Relaxed surfaces of Al2Ga4O9 (P-3c1)

Miller indices refer to the conventional cell with roughly a = 4.9 Å, c = 13.3 Å. A slab's termination, or an adsorbate's site, needn't be the most stable one. Unless it was free, the lattice is the bulk crystal's, which may come from another functional.

A (0001) slab (4 Al, 8 Ga and 18 O atoms), relaxed in r2SCAN:
30
Lattice="4.9099 0 0 -2.455 4.2521 0 0 0 26.6325" pbc="T T F"
Ga 0 2.835 7.625
O 3.332 0.11 7.782
O 0.884 1.311 7.782
O 3.148 2.831 7.782
Al 0 0 8.686
Ga 2.455 1.417 8.975
O 1.471 0.006 9.978
O 4.169 1.271 9.978
O 1.725 2.975 9.978
Ga 0 2.835 10.847
Al 0 0 11.337
O 0.716 1.492 12.193
O -1.521 2.886 12.193
O 0.805 4.126 12.193
Ga 2.455 1.417 12.989
Ga 0 2.835 13.644
O 1.65 0.126 14.44
O 3.976 1.366 14.44
O 1.739 2.76 14.44
Al 0 0 15.296
Ga 2.455 1.417 15.785
O 0.73 1.277 16.654
O -1.714 2.982 16.654
O 0.984 4.246 16.654
Ga 0 2.835 17.658
Al 0 0 17.946
O -0.693 1.421 18.851
O 1.571 2.941 18.851
O -0.877 4.142 18.851
Ga 2.455 1.417 19.008

A (0001) slab with H added as an adsorbate (12 Al, 24 Ga, 1 H and 54 O atoms, net moment 1 μB), relaxed in r2SCAN with the first 63 atoms held:
91
Lattice="0 8.5042 0 -7.3649 4.2521 0 0 0 26.6325" pbc="T T F"
Ga -4.91 2.835 6.375
Ga 0 2.835 6.375
Ga -2.455 7.087 6.375
O -1.762 2.831 6.532
O -4.032 4.362 6.532
O -6.481 5.563 6.532
O -1.571 5.563 6.532
O -4.217 7.083 6.532
O -6.487 8.614 6.532
O -1.577 8.614 6.532
O -4.026 9.815 6.532
O -6.672 11.335 6.532
Al 0 0 7.436
Al -2.455 4.252 7.436
Al -4.91 8.504 7.436
Ga -2.455 1.417 7.725
Ga -4.91 5.669 7.725
Ga 0 5.669 7.725
O -0.741 1.271 8.728
O -3.185 2.975 8.728
O -5.894 4.258 8.728
O -0.984 4.258 8.728
O -3.196 5.523 8.728
O -5.64 7.227 8.728
O -0.73 7.227 8.728
O -3.439 8.51 8.728
O -5.651 9.775 8.728
Ga -4.91 2.835 9.597
Ga 0 2.835 9.597
Ga -2.455 7.087 9.597
Al 0 0 10.087
Al -2.455 4.252 10.087
Al -4.91 8.504 10.087
O -1.521 2.886 10.943
O -4.105 4.126 10.943
O -6.649 5.744 10.943
O -1.739 5.744 10.943
O -3.976 7.138 10.943
O -6.56 8.378 10.943
O -1.65 8.378 10.943
O -4.194 9.996 10.943
O -6.431 11.39 10.943
Ga -2.455 1.417 11.739
Ga -4.91 5.669 11.739
Ga 0 5.669 11.739
Ga -4.91 2.835 12.394
Ga 0 2.835 12.394
Ga -2.455 7.087 12.394
O -0.934 1.366 13.19
O -3.171 2.76 13.19
O -5.715 4.378 13.19
O -0.805 4.378 13.19
O -3.389 5.618 13.19
O -5.626 7.012 13.19
O -0.716 7.012 13.19
O -3.26 8.63 13.19
O -5.844 9.87 13.19
Al 0 0 14.046
Al -2.455 4.252 14.046
Al -4.91 8.504 14.046
Ga -2.455 1.417 14.535
Ga -4.91 5.669 14.535
Ga 0 5.669 14.535
O -1.699 2.986 15.373
O -3.926 4.248 15.407
O -6.647 5.528 15.413
O -1.71 5.528 15.419
O -4.171 7.213 15.413
O -6.374 8.498 15.39
O -1.443 8.508 15.418
O -4.197 9.76 15.367
O -6.609 11.479 15.407
Ga -7.363 7.114 16.296
Ga -2.443 7.106 16.434
Ga -4.881 11.303 16.409
Al -2.447 4.199 16.706
Al -4.887 8.492 16.698
Al -7.362 12.72 16.677
O -3.332 2.878 17.54
O -0.853 4.091 17.592
O -5.801 4.154 17.605
O -3.101 5.647 17.613
O -5.822 7.144 17.578
O -0.863 7.181 17.617
O -3.325 8.399 17.565
O -5.606 9.898 17.607
O -0.763 1.405 17.657
Ga -0.005 5.64 17.748
Ga -4.857 5.652 17.696
H -0.232 1.69 18.412
Ga -2.684 9.896 18.413

A (0001) slab with H added as an adsorbate (12 Al, 24 Ga, 1 H and 54 O atoms, net moment 1 μB), relaxed in r2SCAN with the first 63 atoms held:
91
Lattice="0 8.5042 0 -7.3649 4.2521 0 0 0 26.6325" pbc="T T F"
Ga -4.91 2.835 6.375
Ga 0 2.835 6.375
Ga -2.455 7.087 6.375
O -1.762 2.831 6.532
O -4.032 4.362 6.532
O -6.481 5.563 6.532
O -1.571 5.563 6.532
O -4.217 7.083 6.532
O -6.487 8.614 6.532
O -1.577 8.614 6.532
O -4.026 9.815 6.532
O -6.672 11.335 6.532
Al 0 0 7.436
Al -2.455 4.252 7.436
Al -4.91 8.504 7.436
Ga -2.455 1.417 7.725
Ga -4.91 5.669 7.725
Ga 0 5.669 7.725
O -0.741 1.271 8.728
O -3.185 2.975 8.728
O -5.894 4.258 8.728
O -0.984 4.258 8.728
O -3.196 5.523 8.728
O -5.64 7.227 8.728
O -0.73 7.227 8.728
O -3.439 8.51 8.728
O -5.651 9.775 8.728
Ga -4.91 2.835 9.597
Ga 0 2.835 9.597
Ga -2.455 7.087 9.597
Al 0 0 10.087
Al -2.455 4.252 10.087
Al -4.91 8.504 10.087
O -1.521 2.886 10.943
O -4.105 4.126 10.943
O -6.649 5.744 10.943
O -1.739 5.744 10.943
O -3.976 7.138 10.943
O -6.56 8.378 10.943
O -1.65 8.378 10.943
O -4.194 9.996 10.943
O -6.431 11.39 10.943
Ga -2.455 1.417 11.739
Ga -4.91 5.669 11.739
Ga 0 5.669 11.739
Ga -4.91 2.835 12.394
Ga 0 2.835 12.394
Ga -2.455 7.087 12.394
O -0.934 1.366 13.19
O -3.171 2.76 13.19
O -5.715 4.378 13.19
O -0.805 4.378 13.19
O -3.389 5.618 13.19
O -5.626 7.012 13.19
O -0.716 7.012 13.19
O -3.26 8.63 13.19
O -5.844 9.87 13.19
Al 0 0 14.046
Al -2.455 4.252 14.046
Al -4.91 8.504 14.046
Ga -2.455 1.417 14.535
Ga -4.91 5.669 14.535
Ga 0 5.669 14.535
O -1.709 2.978 15.405
O -3.917 4.231 15.373
O -6.652 5.528 15.372
O -1.723 5.527 15.401
O -4.16 7.248 15.372
O -6.38 8.501 15.401
O -1.476 8.496 15.405
O -4.179 9.787 15.406
O -6.626 11.484 15.401
Ga -4.904 2.849 16.406
Ga -7.355 7.073 16.403
Ga -2.47 7.085 16.402
Al 0 0.008 16.691
Al -2.46 4.245 16.69
Al -4.902 8.5 16.691
O -5.757 4.201 17.511
O -3.219 5.668 17.505
O -5.757 7.135 17.508
O -0.693 1.421 17.604
O -3.338 2.94 17.604
O -0.878 4.141 17.598
O -0.885 7.193 17.597
O -3.332 8.392 17.604
O -5.601 9.924 17.599
Ga -7.364 9.921 17.746
Ga -2.455 9.92 17.761
Ga -4.912 5.668 18.22
H -4.904 5.672 19.783

A (0001) slab (12 Al, 24 Ga and 54 O atoms), relaxed in r2SCAN with the first 63 atoms held:
90
Lattice="0 8.5042 0 -7.3649 4.2521 0 0 0 26.6325" pbc="T T F"
Ga -4.91 2.835 6.375
Ga 0 2.835 6.375
Ga -2.455 7.087 6.375
O -1.762 2.831 6.532
O -4.032 4.362 6.532
O -6.481 5.563 6.532
O -1.571 5.563 6.532
O -4.217 7.083 6.532
O -6.487 8.614 6.532
O -1.577 8.614 6.532
O -4.026 9.815 6.532
O -6.672 11.335 6.532
Al 0 0 7.436
Al -2.455 4.252 7.436
Al -4.91 8.504 7.436
Ga -2.455 1.417 7.725
Ga -4.91 5.669 7.725
Ga 0 5.669 7.725
O -0.741 1.271 8.728
O -3.185 2.975 8.728
O -5.894 4.258 8.728
O -0.984 4.258 8.728
O -3.196 5.523 8.728
O -5.64 7.227 8.728
O -0.73 7.227 8.728
O -3.439 8.51 8.728
O -5.651 9.775 8.728
Ga -4.91 2.835 9.597
Ga 0 2.835 9.597
Ga -2.455 7.087 9.597
Al 0 0 10.087
Al -2.455 4.252 10.087
Al -4.91 8.504 10.087
O -1.521 2.886 10.943
O -4.105 4.126 10.943
O -6.649 5.744 10.943
O -1.739 5.744 10.943
O -3.976 7.138 10.943
O -6.56 8.378 10.943
O -1.65 8.378 10.943
O -4.194 9.996 10.943
O -6.431 11.39 10.943
Ga -2.455 1.417 11.739
Ga -4.91 5.669 11.739
Ga 0 5.669 11.739
Ga -4.91 2.835 12.394
Ga 0 2.835 12.394
Ga -2.455 7.087 12.394
O -0.934 1.366 13.19
O -3.171 2.76 13.19
O -5.715 4.378 13.19
O -0.805 4.378 13.19
O -3.389 5.618 13.19
O -5.626 7.012 13.19
O -0.716 7.012 13.19
O -3.26 8.63 13.19
O -5.844 9.87 13.19
Al 0 0 14.046
Al -2.455 4.252 14.046
Al -4.91 8.504 14.046
Ga -2.455 1.417 14.535
Ga -4.91 5.669 14.535
Ga 0 5.669 14.535
O -1.716 2.981 15.406
O -3.927 4.246 15.405
O -6.636 5.527 15.406
O -1.727 5.529 15.404
O -4.17 7.233 15.405
O -6.382 8.496 15.405
O -1.472 8.498 15.405
O -4.179 9.78 15.407
O -6.623 11.485 15.405
Ga -0.003 2.832 16.408
Ga -2.456 7.087 16.407
Ga -4.91 11.337 16.406
Al 0 0 16.696
Al -2.457 4.252 16.697
Al -4.912 8.501 16.697
O -0.696 1.419 17.6
O -3.34 2.941 17.6
O -5.788 4.14 17.601
O -0.878 4.142 17.601
O -3.149 5.674 17.601
O -5.796 7.19 17.6
O -0.884 7.192 17.599
O -3.335 8.391 17.602
O -5.604 9.924 17.602
Ga -4.91 5.667 17.758
Ga 0 5.669 17.757
Ga -2.459 9.919 17.752

A (0001) slab (12 Al, 24 Ga and 54 O atoms), relaxed in HSE06+D4 with the first 63 atoms held:
90
Lattice="0 8.5042 0 -7.3649 4.2521 0 0 0 26.6325" pbc="T T F"
Ga -4.91 2.835 6.375
Ga 0 2.835 6.375
Ga -2.455 7.087 6.375
O -1.762 2.831 6.532
O -4.032 4.362 6.532
O -6.481 5.563 6.532
O -1.571 5.563 6.532
O -4.217 7.083 6.532
O -6.487 8.614 6.532
O -1.577 8.614 6.532
O -4.026 9.815 6.532
O -6.672 11.335 6.532
Al 0 0 7.436
Al -2.455 4.252 7.436
Al -4.91 8.504 7.436
Ga -2.455 1.417 7.725
Ga -4.91 5.669 7.725
Ga 0 5.669 7.725
O -0.741 1.271 8.728
O -3.185 2.975 8.728
O -5.894 4.258 8.728
O -0.984 4.258 8.728
O -3.196 5.523 8.728
O -5.64 7.227 8.728
O -0.73 7.227 8.728
O -3.439 8.51 8.728
O -5.651 9.775 8.728
Ga -4.91 2.835 9.597
Ga 0 2.835 9.597
Ga -2.455 7.087 9.597
Al 0 0 10.087
Al -2.455 4.252 10.087
Al -4.91 8.504 10.087
O -1.521 2.886 10.943
O -4.105 4.126 10.943
O -6.649 5.744 10.943
O -1.739 5.744 10.943
O -3.976 7.138 10.943
O -6.56 8.378 10.943
O -1.65 8.378 10.943
O -4.194 9.996 10.943
O -6.431 11.39 10.943
Ga -2.455 1.417 11.739
Ga -4.91 5.669 11.739
Ga 0 5.669 11.739
Ga -4.91 2.835 12.394
Ga 0 2.835 12.394
Ga -2.455 7.087 12.394
O -0.934 1.366 13.19
O -3.171 2.76 13.19
O -5.715 4.378 13.19
O -0.805 4.378 13.19
O -3.389 5.618 13.19
O -5.626 7.012 13.19
O -0.716 7.012 13.19
O -3.26 8.63 13.19
O -5.844 9.87 13.19
Al 0 0 14.046
Al -2.455 4.252 14.046
Al -4.91 8.504 14.046
Ga -2.455 1.417 14.535
Ga -4.91 5.669 14.535
Ga 0 5.669 14.535
O -1.716 2.981 15.391
O -3.925 4.248 15.391
O -6.634 5.528 15.391
O -1.724 5.528 15.391
O -4.171 7.233 15.391
O -6.38 8.5 15.391
O -1.47 8.5 15.391
O -4.179 9.78 15.391
O -6.626 11.485 15.391
Ga -4.91 2.835 16.381
Ga 0 2.835 16.381
Ga -2.455 7.087 16.381
Al 0 0 16.675
Al -2.455 4.252 16.675
Al -4.91 8.504 16.675
O -0.696 1.422 17.568
O -3.338 2.939 17.568
O -5.786 4.144 17.568
O -0.876 4.144 17.568
O -3.151 5.674 17.568
O -5.793 7.191 17.568
O -0.883 7.191 17.568
O -3.331 8.396 17.568
O -5.606 9.926 17.568
Ga -2.455 1.417 17.713
Ga -4.91 5.669 17.713
Ga 0 5.669 17.713

A (0001) slab with H added as an adsorbate (12 Al, 24 Ga, 1 H and 54 O atoms, net moment 1 μB), relaxed in HSE06+D4 with the first 63 atoms held:
91
Lattice="0 8.5042 0 -7.3649 4.2521 0 0 0 26.6325" pbc="T T F"
Ga -4.91 2.835 6.375
Ga 0 2.835 6.375
Ga -2.455 7.087 6.375
O -1.762 2.831 6.532
O -4.032 4.362 6.532
O -6.481 5.563 6.532
O -1.571 5.563 6.532
O -4.217 7.083 6.532
O -6.487 8.614 6.532
O -1.577 8.614 6.532
O -4.026 9.815 6.532
O -6.672 11.335 6.532
Al 0 0 7.436
Al -2.455 4.252 7.436
Al -4.91 8.504 7.436
Ga -2.455 1.417 7.725
Ga -4.91 5.669 7.725
Ga 0 5.669 7.725
O -0.741 1.271 8.728
O -3.185 2.975 8.728
O -5.894 4.258 8.728
O -0.984 4.258 8.728
O -3.196 5.523 8.728
O -5.64 7.227 8.728
O -0.73 7.227 8.728
O -3.439 8.51 8.728
O -5.651 9.775 8.728
Ga -4.91 2.835 9.597
Ga 0 2.835 9.597
Ga -2.455 7.087 9.597
Al 0 0 10.087
Al -2.455 4.252 10.087
Al -4.91 8.504 10.087
O -1.521 2.886 10.943
O -4.105 4.126 10.943
O -6.649 5.744 10.943
O -1.739 5.744 10.943
O -3.976 7.138 10.943
O -6.56 8.378 10.943
O -1.65 8.378 10.943
O -4.194 9.996 10.943
O -6.431 11.39 10.943
Ga -2.455 1.417 11.739
Ga -4.91 5.669 11.739
Ga 0 5.669 11.739
Ga -4.91 2.835 12.394
Ga 0 2.835 12.394
Ga -2.455 7.087 12.394
O -0.934 1.366 13.19
O -3.171 2.76 13.19
O -5.715 4.378 13.19
O -0.805 4.378 13.19
O -3.389 5.618 13.19
O -5.626 7.012 13.19
O -0.716 7.012 13.19
O -3.26 8.63 13.19
O -5.844 9.87 13.19
Al 0 0 14.046
Al -2.455 4.252 14.046
Al -4.91 8.504 14.046
Ga -2.455 1.417 14.535
Ga -4.91 5.669 14.535
Ga 0 5.669 14.535
O -1.7 2.987 15.358
O -3.925 4.25 15.393
O -6.646 5.527 15.4
O -1.709 5.527 15.405
O -4.173 7.212 15.399
O -6.373 8.499 15.377
O -1.44 8.509 15.404
O -4.198 9.759 15.352
O -6.609 11.479 15.392
Ga -7.363 7.114 16.27
Ga -2.441 7.106 16.406
Ga -4.88 11.302 16.382
Al -2.446 4.2 16.684
Al -4.888 8.492 16.676
Al -7.359 12.717 16.655
O -3.331 2.878 17.507
O -5.822 7.142 17.546
O -3.325 8.398 17.533
O -0.758 1.403 17.63
O -0.851 4.093 17.559
O -5.797 4.155 17.572
O -3.104 5.649 17.579
O -0.861 7.177 17.583
O -5.608 9.898 17.575
Ga -0.004 5.639 17.704
Ga -4.857 5.653 17.65
H -0.23 1.682 18.384
Ga -2.681 9.897 18.37
